Relaxed surfaces of GaSbSi (P41212)

Miller indices refer to the conventional cell with roughly a = 5.6 Å, c = 19.7 Å. A slab's termination, or an adsorbate's site, needn't be the most stable one. Unless it was free, the lattice is the bulk crystal's, which may come from another functional.

A (203) slab (32 Ga, 32 Sb and 32 Si atoms), relaxed in r2SCAN with the first 38 atoms held:
96
Lattice="5.6322 0 0 0 43.1232 0 0 0 24.9092" pbc="T T F"
Sb 0.012 15.981 10.48
Sb 2.804 37.546 10.482
Ga 1.992 14.184 10.631
Si 0.912 6.737 10.652
Si 0.931 12.022 10.899
Si 1.885 19.53 11.036
Sb 0.033 31.872 11.149
Sb 2.849 10.297 11.169
Si 4.701 22.639 11.282
Si 3.747 30.147 11.419
Ga 4.808 27.985 11.687
Si 3.728 35.432 11.666
Sb 5.62 4.623 11.837
Sb 2.828 26.188 11.838
Ga 0.824 38.682 11.882
Si 1.904 2.912 12.084
Ga 0.81 0.762 12.322
Ga 2.006 8.055 12.367
Sb 2.783 42.097 12.443
Ga 4.822 11.449 12.542
Sb 5.599 20.53 12.466
Ga 3.626 18.742 12.587
Si 4.72 16.592 12.825
Ga 3.64 23.945 13.027
Sb 2.804 14.881 13.072
Sb 0.012 36.44 13.071
Si 0.912 27.195 13.243
Ga 1.992 34.643 13.222
Si 0.931 32.48 13.49
Si 1.885 39.988 13.627
Sb 0.033 9.207 13.74
Sb 2.849 30.756 13.76
Si 4.701 43.098 13.873
Si 3.747 7.482 14.01
Ga 4.808 5.32 14.278
Si 3.728 12.767 14.257
Sb 2.828 3.523 14.429
Sb 5.62 25.081 14.428
Sb 2.775 0.971 7.05
Sb 2.684 17.393 7.572
Sb 0.311 39.652 7.735
Si 1.613 29.159 7.944
Ga 1.095 2.865 8.038
Sb 2.83 33.156 8.258
Ga 1.291 37.215 8.312
Ga 3.166 27.394 8.415
Sb 0.192 11.155 8.496
Ga 4.532 13.37 8.45
Si 1.851 41.94 8.503
Si 3.555 9.708 8.711
Si 4.471 2.035 8.768
Sb 2.534 5.551 8.928
Si 1.058 34.873 8.865
Si 3.489 15.379 9.088
Sb 0.05 27.506 9.228
Ga 0.766 18.276 9.289
Si 4.014 18.858 9.252
Si 1.825 25.614 9.444
Ga 4.501 7.604 9.526
Sb 2.971 21.456 9.621
Ga 2.107 30.851 9.685
Sb 5.599 0.009 9.877
Ga 4.697 34.056 9.966
Ga 1.072 23.408 10.066
Si 4.838 39.304 10.134
Ga 3.614 41.368 10.067
Ga 3.559 3.57 10.428
Ga 0.743 15.934 14.481
Ga 0.798 21.259 14.842
Si 2.022 23.324 14.775
Ga 3.888 39.22 14.843
Ga 1.881 28.571 14.943
Sb 2.782 19.495 15.032
Ga 4.923 31.777 15.224
Sb 0.155 41.171 15.288
Ga 1.685 11.9 15.383
Si 4.641 37.014 15.465
Ga 3.582 1.228 15.62
Si 1.198 0.646 15.657
Sb 2.866 35.122 15.681
Si 0.673 4.126 15.822
Sb 5.35 13.953 15.981
Si 3.874 27.755 16.044
Si 1.655 17.469 16.141
Si 0.739 9.796 16.198
Sb 3.008 8.349 16.413
Si 4.667 20.687 16.406
Ga 1.716 6.134 16.459
Ga 0.35 35.233 16.494
Ga 4.107 25.412 16.597
Sb 0.014 29.471 16.651
Ga 3.911 16.639 16.871
Si 4.429 33.468 16.965
Sb 3.127 22.975 17.174
Sb 5.5 2.111 17.337
Sb 5.591 18.533 17.859
